Relaxed surfaces of RaCN2 (I4/mcm)

Miller indices refer to the conventional cell with roughly a = 6.2 Å, c = 7.5 Å. A slab's termination, or an adsorbate's site, needn't be the most stable one. Unless it was free, the lattice is the bulk crystal's, which may come from another functional.

A (112) slab (8 C, 16 N and 8 Ra atoms), relaxed in r2SCAN:
32
Lattice="5.731 0 0 0 8.7097 0 0 0 26.0166" pbc="T T F"
N 3.79 6.532 8.373
Ra 2.155 4.388 8.813
Ra 2.155 8.677 8.813
N 4.886 0.943 8.924
C 4.886 2.177 8.918
N 4.886 3.412 8.924
C 4.897 6.532 8.894
N 0.272 6.532 9.459
N 1.678 2.177 10.757
C 2.591 2.177 11.588
Ra 5.413 4.36 11.587
N 2.535 5.299 11.554
C 2.535 6.532 11.553
N 2.535 7.765 11.554
Ra 5.413 8.704 11.587
N 3.502 2.177 12.419
N 4.891 6.532 13.598
Ra 2.98 0.005 14.43
Ra 2.98 4.35 14.43
C 0.071 6.532 14.428
N 0.127 0.944 14.462
C 0.126 2.177 14.463
N 0.127 3.411 14.462
N 0.983 6.532 15.259
N 2.39 2.177 16.558
C 3.496 2.177 17.123
N 3.507 5.298 17.093
C 3.507 6.532 17.099
N 3.507 7.767 17.093
Ra 0.507 0.033 17.204
Ra 0.507 4.322 17.204
N 4.603 2.177 17.644

A (312) slab (14 C, 28 N and 14 Ra atoms), relaxed in r2SCAN with the first 22 atoms held:
56
Lattice="5.731 0 0 -1.7744 14.286 0 0 0 28.2312" pbc="T T F"
N 0.717 6.151 11.901
Ra 2.098 1.944 12.39
C 1.655 5.516 12.39
Ra 1.211 9.087 12.39
C 0.767 12.659 12.39
N 2.592 4.88 12.879
N 4.964 2.52 13.138
N 0.767 13.411 13.367
N 3.139 11.05 13.627
C 4.964 3.272 14.116
Ra 4.52 6.843 14.116
C 4.076 10.415 14.116
Ra 3.633 13.986 14.116
N -0.717 9.779 14.604
N 1.655 7.419 14.864
N 4.964 4.024 15.093
N 1.604 1.663 15.353
C 2.542 1.028 15.842
Ra 2.098 4.599 15.842
C 1.655 8.171 15.842
Ra 1.211 11.742 15.842
N 3.479 0.392 16.33
N -0.092 11.318 8.463
N 2.305 4.362 8.936
C 0.665 10.475 8.93
Ra 1.502 6.967 8.971
Ra 0.175 14.013 9.127
C 1.69 3.35 9.27
N 1.419 9.638 9.453
N 4.355 6.95 9.606
N 1.049 2.374 9.665
N 3.902 1.097 10.382
Ra 4.643 4.127 10.565
C 4.199 7.678 10.585
Ra 3.684 11.131 10.596
C 4.84 0.41 10.766
N -1.722 13.998 11.15
N 0.777 11.923 11.406
N 4.016 8.408 11.57
N 4.137 12.421 16.661
N 1.645 8.906 16.826
N 4.143 6.831 17.081
C -0.644 6.133 17.466
Ra 4.469 9.698 17.635
C 3.954 13.151 17.646
Ra 5.284 2.416 17.666
N 0.294 5.446 17.85
N 3.148 4.169 18.566
N 3.798 13.879 18.625
N 1.003 11.191 18.778
C 2.506 3.193 18.962
Ra 2.247 6.817 19.104
N 1.891 2.182 19.295
C 1.757 10.354 19.301
Ra 0.92 13.863 19.261
N 2.514 9.511 19.768

A (101) slab (12 C, 24 N and 12 Ra atoms), relaxed in r2SCAN with the first 18 atoms held:
48
Lattice="6.1587 0 0 0 9.6669 0 0 0 30.1612" pbc="T T F"
Ra 3.079 2.346 12.707
Ra 0 7.179 12.707
N 0.872 4.337 13.222
N 3.952 9.171 13.222
C 0 3.781 13.894
C 3.079 8.615 13.894
N 5.286 3.226 14.566
N 2.207 8.059 14.566
Ra 0 0.384 15.081
Ra 3.079 5.217 15.081
N 2.207 2.375 15.595
N 5.286 7.209 15.595
C 3.079 1.82 16.267
C 0 6.653 16.267
N 3.952 1.264 16.94
N 0.872 6.097 16.94
Ra 0 3.256 17.454
Ra 3.079 8.089 17.454
Ra 0.218 1.461 8.105
N 4.26 3.153 8.365
N 0.857 8.619 8.61
C 3.232 2.884 8.97
C 0.06 7.929 9.248
N 2.193 2.59 9.594
N 5.417 7.265 9.906
Ra 6.096 4.488 10.308
Ra 3.112 8.887 10.354
N 5.338 1.419 10.749
N 2.176 6.348 11.08
C 0.047 0.895 11.458
C 3.088 5.738 11.627
N 0.914 0.374 12.161
N 4.005 5.131 12.196
N 0.926 0.47 17.966
N 3.994 5.227 18
C 0.009 9.53 18.535
C 3.126 4.706 18.703
N 5.256 8.92 19.081
N 2.259 4.182 19.412
Ra 0.032 6.381 19.807
Ra 3.017 1.113 19.854
N 2.338 8.004 20.256
N 5.272 3.011 20.567
C 3.14 7.339 20.914
C 0.153 2.717 21.191
N 3.937 6.649 21.551
N 1.18 2.449 21.796
Ra 3.297 4.14 22.056

A (100) slab (8 C, 16 N and 8 Ra atoms), relaxed in r2SCAN:
32
Lattice="6.1587 0 0 0 7.4512 0 0 0 26.9025" pbc="T T F"
N 1.984 0 8.154
N 4.174 3.726 8.154
C 2.987 0 8.843
C 3.171 3.726 8.843
Ra 0 1.863 8.931
Ra 0 5.588 8.931
N 3.998 0 9.586
N 2.161 3.726 9.586
N 0.824 0 11.094
N 5.334 3.726 11.094
Ra 3.079 1.863 11.861
Ra 3.079 5.588 11.861
C 6.11 0 11.966
C 0.048 3.726 11.966
N 5.233 0 12.831
N 0.926 3.726 12.831
N 2.154 0 14.072
N 4.005 3.726 14.072
C 3.031 0 14.936
C 3.128 3.726 14.936
Ra 0 1.863 15.041
Ra 0 5.588 15.041
N 3.904 0 15.808
N 2.255 3.726 15.808
N 0.918 0 17.316
N 5.24 3.726 17.316
Ra 3.079 1.863 17.972
Ra 3.079 5.588 17.972
C 6.067 0 18.059
C 0.092 3.726 18.059
N 5.064 0 18.748
N 1.095 3.726 18.748
